Relaxed structures from a DFT study of MoF6 adsorbed on a free monolayer of MoS2

They can include metastable forms and reference structures, such as a clean host or a free molecule. Learned potentials proposed many of the starting structures, and made any amorphous part.

A slab (F6Mo17S32), relaxed in r2SCAN+rVV10 with the first atom held:
55
Lattice="12.6927 0 0 -6.3464 10.9922 0 0 0 24" pbc="T T F"
S 1.587 0.916 5
S 4.759 0.916 5
S 7.933 0.916 4.999
S 11.106 0.916 4.999
S 0 3.665 4.998
S 3.173 3.664 5
S 6.346 3.664 4.999
S 9.52 3.664 4.999
S -1.587 6.413 5
S 1.586 6.413 4.999
S 4.76 6.413 5
S 7.933 6.413 5
S -3.173 9.161 5.001
S -0.001 9.16 5
S 3.173 9.16 4.998
S 6.347 9.16 5
Mo 0.001 1.833 6.554
Mo 3.173 1.832 6.555
Mo 6.346 1.833 6.554
Mo 9.52 1.832 6.556
Mo -1.586 4.581 6.554
Mo 1.587 4.58 6.554
Mo 4.76 4.58 6.554
Mo 7.932 4.58 6.554
Mo -3.173 7.328 6.556
Mo 0 7.329 6.555
Mo 3.173 7.329 6.554
Mo 6.347 7.329 6.555
Mo -4.76 10.077 6.556
Mo -1.586 10.076 6.556
Mo 1.587 10.076 6.554
Mo 4.76 10.076 6.554
S 1.586 0.917 8.111
S 4.76 0.917 8.111
S 7.93 0.915 8.106
S 11.109 0.915 8.105
S 0.001 3.665 8.11
S 3.173 3.665 8.11
S 6.346 3.665 8.11
S 9.52 3.667 8.106
S -1.586 6.412 8.111
S 1.587 6.412 8.11
S 4.759 6.412 8.11
S 7.933 6.412 8.111
S -3.173 9.161 8.111
S 0.001 9.16 8.111
S 3.173 9.16 8.11
S 6.346 9.161 8.111
F 9.533 0.326 10.861
F 8.233 2.57 10.873
F 10.825 2.575 10.863
Mo 9.535 1.82 11.928
F 8.244 1.066 12.986
F 10.838 1.071 12.974
F 9.535 3.314 12.987

A slab (F6Mo17S32), relaxed in r2SCAN+rVV10 with the first atom held:
55
Lattice="12.6927 0 0 -6.3464 10.9922 0 0 0 24" pbc="T T F"
S 1.587 0.916 5
S 4.76 0.916 4.999
S 7.933 0.918 4.996
S 11.108 0.918 4.996
S 0 3.664 4.999
S 3.174 3.663 4.999
S 6.347 3.664 4.999
S 9.52 3.665 4.999
S -1.586 6.412 4.999
S 1.586 6.41 4.996
S 4.762 6.41 4.996
S 7.934 6.412 4.999
S -3.173 9.16 4.999
S -0.002 9.159 4.996
S 3.174 9.16 4.991
S 6.349 9.159 4.996
Mo 3.174 7.326 6.548
Mo 1.586 10.077 6.548
Mo 4.762 10.077 6.548
Mo 0 1.832 6.554
Mo 3.174 1.832 6.555
Mo 6.347 1.832 6.554
Mo 9.52 1.831 6.552
Mo -1.586 4.58 6.554
Mo 1.587 4.58 6.554
Mo 4.761 4.58 6.554
Mo 7.934 4.58 6.554
Mo -3.172 7.328 6.554
Mo 0.001 7.328 6.553
Mo 6.347 7.328 6.552
Mo -4.759 10.076 6.554
Mo -1.586 10.076 6.554
S 1.587 0.915 8.11
S 4.761 0.915 8.11
S 7.935 0.914 8.107
S 11.105 0.914 8.107
S 0.001 3.664 8.11
S 3.174 3.664 8.11
S 6.347 3.664 8.109
S 9.52 3.663 8.109
S -1.585 6.412 8.109
S 1.589 6.414 8.108
S 4.759 6.414 8.107
S 7.933 6.412 8.109
S -3.172 9.16 8.11
S 0.003 9.16 8.108
S 3.174 9.16 8.091
S 6.345 9.16 8.107
F 4.493 9.925 10.938
F 3.219 7.67 10.953
F 1.903 9.9 10.959
Mo 3.214 9.167 12.014
F 1.933 8.408 13.078
F 4.527 8.434 13.056
F 3.207 10.667 13.062
